Relaxed structures: Fd-3m LaPt2(110) on Pnma Ru2Si(001)

1 cell of LaPt2(110) on 2 of Ru2Si(001), with [1-10] along [100]; the film is strained by +2.6% and −4.6% in the plane and +0.8% along its normal. The learned potential PET-MAD placed the film on the substrate, for up to three pairs of terminations. DFT then relaxed up to 6 Å on each side of the interface, with the rest of the substrate held and the rest of the film rigid, and the same atoms of each slab alone.

The interface (10 La, 20 Pt, 32 Ru and 16 Si atoms), relaxed in r2SCAN+rVV10:
78
Lattice="0 5.2604 0 -8.007 0 0 0 0 40.32" pbc="T T F"
Ru -5.005 4.013 6.541
Ru -1.002 4.013 6.541
Si -5.007 1.542 6.653
Si -1.003 1.542 6.653
Ru -7.003 5.18 7.317
Ru -3 5.18 7.317
Ru -7.009 2.482 7.814
Ru -3.005 2.482 7.814
Si -5.005 3.625 8.819
Si -1.001 3.625 8.819
Ru -5.005 0.874 8.995
Ru -1.002 0.874 8.995
Ru -7.006 4.379 9.876
Ru -3.003 4.379 9.876
Si -7.006 1.576 10.168
Si -3.003 1.576 10.168
Ru -5.006 2.708 11.044
Ru -1.002 2.708 11.044
Ru -5.004 0.074 11.571
Ru -1.001 0.074 11.571
Si -7.006 4.206 12.418
Si -3.003 4.206 12.418
Ru -7.006 1.753 12.656
Ru -3.003 1.753 12.656
Ru -5.004 3.508 13.624
Ru -1.001 3.508 13.624
Si -5.004 1.054 13.862
Si -1.001 1.054 13.862
Ru -7.006 5.186 14.709
Ru -3.003 5.186 14.709
Ru -3.012 2.57 15.226
Ru -7.007 2.553 15.26
Si -4.985 3.653 16.14
Si -1.034 3.67 16.104
Ru -0.99 0.848 16.378
Ru -5.022 0.862 16.378
Ru -7.005 4.349 17.287
Ru -3.02 4.457 17.327
Si -3.024 1.693 17.437
Si -6.999 1.58 17.546
Ru -1.003 2.688 18.404
Ru -5.027 2.708 18.474
Ru -0.895 0.011 18.93
Ru -5.114 5.238 18.94
Si -2.977 3.832 19.573
Ru -2.952 1.27 19.776
Si -7.023 3.901 19.81
Ru -7.109 1.453 19.987
Pt -1.23 3.191 21.102
Pt -4.982 0.728 21.393
La -1.973 0.612 22.35
La -4.325 3.302 22.326
Pt -7.17 4.594 22.255
Pt -7.163 1.964 22.666
Pt -1.182 3.329 23.902
Pt -5.213 0.621 24.019
La -0.23 0.67 25.261
Pt -3.165 1.961 25.298
La -6.143 3.281 25.288
Pt -3.185 4.589 25.322
Pt -5.172 0.659 26.688
Pt -1.17 3.291 26.687
La -2.144 0.659 28.081
Pt -7.173 1.976 28.077
La -4.198 3.292 28.08
Pt -7.175 4.606 28.078
Pt -5.145 0.661 29.46
Pt -1.196 3.292 29.46
La -0.271 0.66 30.767
La -6.08 3.29 30.768
Pt -3.162 1.969 30.903
Pt -3.18 4.6 30.904
Pt -4.905 0.667 32.525
Pt -1.453 3.299 32.544
Pt -7.186 1.975 33.216
Pt -7.174 4.605 33.217
La -1.916 0.67 33.777
La -4.454 3.296 33.782

The strained slab of Fd-3m LaPt2(110) alone (10 La and 20 Pt atoms), relaxed in r2SCAN+rVV10:
30
Lattice="0 5.2604 0 -8.007 0 0 0 0 26.88" pbc="T T F"
La -1.685 0.635 6.894
Pt -1.098 3.264 7.429
Pt -4.587 0.636 7.551
La -3.946 3.264 8.541
Pt -7.07 1.942 8.743
Pt -7.074 4.576 8.747
Pt -5.157 0.625 10.138
Pt -1.18 3.252 10.071
La -0.41 0.624 11.127
La -6.186 3.253 11.4
Pt -3.208 1.944 11.508
Pt -3.207 4.563 11.506
Pt -5.192 0.62 12.815
Pt -1.191 3.252 12.814
La -2.165 0.62 14.208
Pt -7.194 1.937 14.204
La -4.218 3.253 14.207
Pt -7.196 4.566 14.204
Pt -5.165 0.622 15.587
Pt -1.217 3.252 15.587
La -0.291 0.621 16.894
La -6.101 3.251 16.895
Pt -3.182 1.93 17.029
Pt -3.201 4.56 17.03
Pt -4.926 0.628 18.651
Pt -1.473 3.259 18.671
Pt -7.206 1.935 19.343
Pt -7.194 4.566 19.344
La -1.937 0.631 19.904
La -4.475 3.257 19.909

The interface (10 La, 20 Pt, 32 Ru and 16 Si atoms), relaxed in r2SCAN+rVV10:
78
Lattice="0 5.2604 0 -8.007 0 0 0 0 43.2" pbc="T T F"
Ru -5.005 4.013 7.604
Ru -1.002 4.013 7.604
Si -5.007 1.542 7.717
Si -1.003 1.542 7.717
Ru -7.003 5.18 8.38
Ru -3 5.18 8.38
Ru -7.009 2.482 8.878
Ru -3.005 2.482 8.878
Si -5.005 3.625 9.883
Si -1.001 3.625 9.883
Ru -5.005 0.874 10.059
Ru -1.002 0.874 10.059
Ru -7.006 4.379 10.94
Ru -3.003 4.379 10.94
Si -7.006 1.576 11.232
Si -3.003 1.576 11.232
Ru -5.006 2.708 12.108
Ru -1.002 2.708 12.108
Ru -5.004 0.074 12.635
Ru -1.001 0.074 12.635
Si -7.006 4.206 13.482
Si -3.003 4.206 13.482
Ru -7.006 1.753 13.72
Ru -3.003 1.753 13.72
Ru -5.004 3.508 14.687
Ru -1.001 3.508 14.687
Si -5.004 1.054 14.926
Si -1.001 1.054 14.926
Ru -7.006 5.186 15.773
Ru -3.003 5.186 15.773
Ru -7.013 2.559 16.322
Ru -2.993 2.564 16.286
Si -4.971 3.674 17.17
Si -1.031 3.655 17.195
Ru -5.027 0.852 17.443
Ru -0.982 0.857 17.483
Ru -7.011 4.351 18.345
Ru -3 4.45 18.388
Si -2.989 1.683 18.495
Si -7.025 1.61 18.605
Ru -5.015 2.669 19.473
Ru -1.002 2.764 19.569
Ru -5.124 5.246 19.965
Ru -0.819 0.085 20.091
Si -3.006 3.936 20.636
Ru -3.015 1.236 20.834
Si -6.956 3.832 20.806
Ru -6.95 1.373 21.073
Pt -4.642 3.119 22.145
La -1.28 2.959 22.872
Pt -6.753 4.589 23.134
La -3.764 0.483 23.359
Pt -6.626 1.918 23.642
Pt -0.707 0.507 24.724
Pt -4.691 3.291 24.873
Pt -2.672 1.921 26.134
La -7.813 3.241 26.085
La -5.659 0.619 26.192
Pt -2.672 4.547 26.195
Pt -0.678 0.626 27.536
Pt -4.651 3.244 27.592
La -3.695 0.613 28.931
Pt -6.672 1.926 28.929
La -1.641 3.24 28.933
Pt -6.67 4.557 28.929
Pt -0.665 0.61 30.32
Pt -4.671 3.242 30.319
La -5.673 0.609 31.626
Pt -2.675 1.916 31.718
Pt -2.658 4.549 31.722
La -7.871 3.239 31.763
Pt -4.651 3.24 33.022
Pt -0.97 0.616 33.446
Pt -6.705 1.921 34.191
Pt -6.696 4.579 34.189
La -3.797 0.622 34.615
La -1.192 3.251 35.075
Pt -4.037 3.254 35.632

The strained slab of Fd-3m LaPt2(110) alone (10 La and 20 Pt atoms), relaxed in r2SCAN+rVV10:
30
Lattice="0 5.2604 0 -8.007 0 0 0 0 26.88" pbc="T T F"
Pt -4.009 3.223 6.758
La -1.224 3.224 7.247
La -3.786 0.592 7.838
Pt -6.728 1.897 8.163
Pt -6.719 4.548 8.163
Pt -0.985 0.587 8.94
Pt -4.695 3.217 9.373
La -7.902 3.218 10.589
La -5.706 0.588 10.721
Pt -2.719 1.896 10.662
Pt -2.718 4.538 10.661
Pt -0.66 0.587 11.982
Pt -4.671 3.218 12.087
La -3.714 0.589 13.418
Pt -6.691 1.902 13.416
La -1.661 3.216 13.42
Pt -6.69 4.533 13.416
Pt -0.684 0.586 14.807
Pt -4.69 3.218 14.807
La -5.692 0.585 16.114
Pt -2.695 1.892 16.205
Pt -2.678 4.525 16.21
La -7.891 3.215 16.251
Pt -4.67 3.216 17.509
Pt -0.99 0.592 17.934
Pt -6.724 1.898 18.678
Pt -6.715 4.555 18.677
La -3.816 0.598 19.102
La -1.211 3.227 19.563
Pt -4.056 3.23 20.119

The interface (10 La, 20 Pt, 32 Ru and 16 Si atoms), relaxed in r2SCAN+rVV10:
78
Lattice="0 5.2604 0 -8.007 0 0 0 0 40.96" pbc="T T F"
Ru -5.005 4.013 6.572
Ru -1.002 4.013 6.572
Si -5.007 1.542 6.685
Si -1.003 1.542 6.685
Ru -7.003 5.18 7.348
Ru -3 5.18 7.348
Ru -7.009 2.482 7.846
Ru -3.005 2.482 7.846
Si -5.005 3.625 8.851
Si -1.001 3.625 8.851
Ru -5.005 0.874 9.027
Ru -1.002 0.874 9.027
Ru -7.006 4.379 9.907
Ru -3.003 4.379 9.907
Si -7.006 1.576 10.199
Si -3.003 1.576 10.199
Ru -5.006 2.708 11.076
Ru -1.002 2.708 11.076
Ru -5.004 0.074 11.603
Ru -1.001 0.074 11.603
Si -7.006 4.206 12.45
Si -3.003 4.206 12.45
Ru -7.006 1.753 12.688
Ru -3.003 1.753 12.688
Ru -5.004 3.508 13.655
Ru -1.001 3.508 13.655
Si -5.004 1.054 13.893
Si -1.001 1.054 13.893
Ru -7.006 5.186 14.74
Ru -3.003 5.186 14.74
Ru -7.005 2.565 15.277
Ru -3.008 2.562 15.264
Si -1.031 3.649 16.155
Si -4.989 3.671 16.153
Ru -5.006 0.852 16.417
Ru -0.993 0.85 16.43
Ru -7.032 4.365 17.327
Ru -2.998 4.433 17.347
Si -6.984 1.62 17.512
Si -3.012 1.673 17.497
Ru -5.019 2.749 18.486
Ru -0.982 2.683 18.481
Ru -5.157 0.002 18.958
Ru -0.914 0.031 18.988
Si -2.851 3.825 19.609
Si -7.104 3.841 19.811
Ru -3.152 1.292 19.888
Ru -6.949 1.387 19.957
La -1.994 1.068 22.017
La -4.64 3.608 21.951
Pt -7.322 4.951 22.005
Pt -7.331 2.357 22.342
Pt -5.354 0.938 23.569
Pt -1.254 3.724 23.629
Pt -3.339 2.359 24.831
La -0.359 1.032 24.946
Pt -3.311 4.992 24.903
La -6.251 3.659 24.98
Pt -5.262 1.041 26.352
Pt -1.404 3.649 26.371
La -2.298 1.028 27.702
Pt -7.327 2.345 27.698
La -4.351 3.661 27.7
Pt -7.329 4.974 27.698
Pt -5.327 1.03 29.088
Pt -1.322 3.658 29.089
La -0.42 1.031 30.51
Pt -3.32 2.34 30.459
La -6.241 3.66 30.508
Pt -3.33 4.97 30.462
Pt -5.295 1.03 31.791
Pt -1.358 3.657 31.796
Pt -7.333 2.345 33.094
Pt -7.328 4.976 33.089
La -2.125 1.037 33.787
La -4.535 3.668 33.774
Pt -5.17 1.037 34.411
Pt -1.486 3.667 34.416

The strained slab of Fd-3m LaPt2(110) alone (10 La and 20 Pt atoms), relaxed in r2SCAN+rVV10:
30
Lattice="0 5.2604 0 -8.007 0 0 0 0 25.6" pbc="T T F"
La -2.083 0.998 6.658
La -4.636 3.629 6.65
Pt -7.357 2.312 7.165
Pt -7.359 4.943 7.165
Pt -5.121 0.997 7.908
Pt -1.585 3.627 7.909
Pt -3.347 2.304 9.469
Pt -3.358 4.934 9.468
La -0.441 0.993 9.625
La -6.263 3.623 9.624
Pt -5.322 0.994 10.914
Pt -1.383 3.624 10.915
La -2.324 0.993 12.295
Pt -7.353 2.31 12.291
La -4.378 3.626 12.293
Pt -7.355 4.939 12.291
Pt -5.354 0.995 13.681
Pt -1.348 3.623 13.682
La -0.446 0.996 15.104
Pt -3.346 2.305 15.053
La -6.267 3.625 15.101
Pt -3.356 4.935 15.055
Pt -5.321 0.995 16.385
Pt -1.385 3.622 16.39
Pt -7.359 2.311 17.688
Pt -7.355 4.941 17.682
La -2.151 1.002 18.38
La -4.561 3.633 18.367
Pt -5.197 1.002 19.004
Pt -1.512 3.632 19.01
